Relaxed crystal structures

Mn2F5 (P21), relaxed in r2SCAN+U:
{"group": "P2_1", "cell": {"a": 4.922, "b": 4.808, "c": 7.654, "beta": 106.43}, "sites": [["Mn", "2a", 0.1805, 0.99, 0.8688], ["Mn", "2a", 0.5949, 0.4813, 0.6831], ["F", "2a", 0.5273, 0.2745, 0.886], ["F", "2a", 0.897, 0.2454, 0.6934], ["F", "2a", 0.3107, 0.7206, 0.7042], ["F", "2a", 0.1244, 1.2083, 1.0956], ["F", "2a", 0.3326, 0.2091, 0.4958]]}

Mn4F11 (P1), relaxed in r2SCAN+U:
{"group": "P1", "cell": {"a": 5.14, "b": 5.395, "c": 7.081, "alpha": 98.73, "beta": 100.91, "gamma": 91.67}, "sites": [["Mn", "1a", 0.831, 0.831, 0.781], ["Mn", "1a", 0.2033, 0.14, 0.2217], ["Mn", "1a", 0.3278, 0.3372, 0.7551], ["Mn", "1a", 0.7087, 0.6386, 0.2517], ["F", "1a", 0.1746, 0.0864, 0.8849], ["F", "1a", 0.8566, 0.8954, 0.081], ["F", "1a", 0.5116, 0.4768, 0.9965], ["F", "1a", 0.4881, 0.6125, 0.6762], ["F", "1a", 0.5431, 0.3459, 0.3257], ["F", "1a", 0.1536, 0.2013, 0.5119], ["F", "1a", 0.8859, 0.7834, 0.5139], ["F", "1a", 0.0187, 0.5567, 0.8175], ["F", "1a", 0.641, 0.1044, 0.7442], ["F", "1a", 0.9928, 0.4525, 0.209], ["F", "1a", 0.4253, 0.8389, 0.2658]]}

MnF3 (Pnma), relaxed in r2SCAN+U:
{"group": "Pbnm", "cell": {"a": 5.145, "b": 5.512, "c": 7.37}, "sites": [["Mn", "4b", 0.5, 0, 0], ["F", "4c", 0.1035, 0.4919, 0.25], ["F", "8d", 0.7202, 0.3072, 0.0496]]}

MnF3 (P21/c), relaxed in r2SCAN+U:
{"group": "P2_1/c", "cell": {"a": 7.366, "b": 5.231, "c": 5.442, "beta": 89.01}, "sites": [["Mn", "2c", 0, 0.5, 0], ["Mn", "2d", 0.5, 0.5, 0], ["F", "4e", 0.2504, 0.1015, 0.4832], ["F", "4e", 0.0488, 0.7233, 0.3047], ["F", "4e", 0.4482, 0.6931, 0.2722]]}

Mn4F11 (P-1), relaxed in r2SCAN+U:
{"group": "P-1", "cell": {"a": 5.005, "b": 5.417, "c": 7.447, "alpha": 101.27, "beta": 101.42, "gamma": 91.54}, "sites": [["Mn", "2i", 0.1951, 0.1408, 0.2456], ["Mn", "2i", 0.3174, 0.3571, 0.758], ["F", "1a", 0, 0, 0], ["F", "2i", 0.0073, 0.8438, 0.3135], ["F", "2i", 0.1193, 0.6336, 0.7256], ["F", "2i", 0.3661, 0.4238, 0.133], ["F", "2i", 0.3869, 0.2688, 0.493], ["F", "2i", 0.4959, 0.9148, 0.1827]]}

MnF2 (P-1), relaxed in r2SCAN+U:
{"group": "P-1", "cell": {"a": 6.502, "b": 9.74, "c": 4.362, "alpha": 90.15, "beta": 89.91, "gamma": 120.09}, "sites": [["Mn", "1b", 0, 0, 0.5], ["Mn", "1d", 0.5, 0, 0], ["Mn", "2i", 0.0006, 0.3292, 0.0001], ["Mn", "2i", 0.491, 0.3269, -0.0011], ["F", "2i", 0.1638, 0.2187, 0.2463], ["F", "2i", 0.6712, 0.8923, 0.2446], ["F", "2i", 0.1658, 0.891, 0.2433], ["F", "2i", 0.664, 0.2193, 0.2218], ["F", "2i", 0.1693, 0.5576, 0.2181], ["F", "2i", 0.6664, 0.557, 0.2209]]}

MnF2 (P-3m1), relaxed in r2SCAN+U:
{"group": "P-3m1", "cell": {"a": 6.42, "c": 4.38}, "sites": [["Mn", "1b", 0, 0, 0.5], ["Mn", "3e", 0.5, 0, 0], ["F", "6i", 0.1659, 0.8341, 0.2441], ["F", "2d", "2/3", "1/3", 0.2237]]}
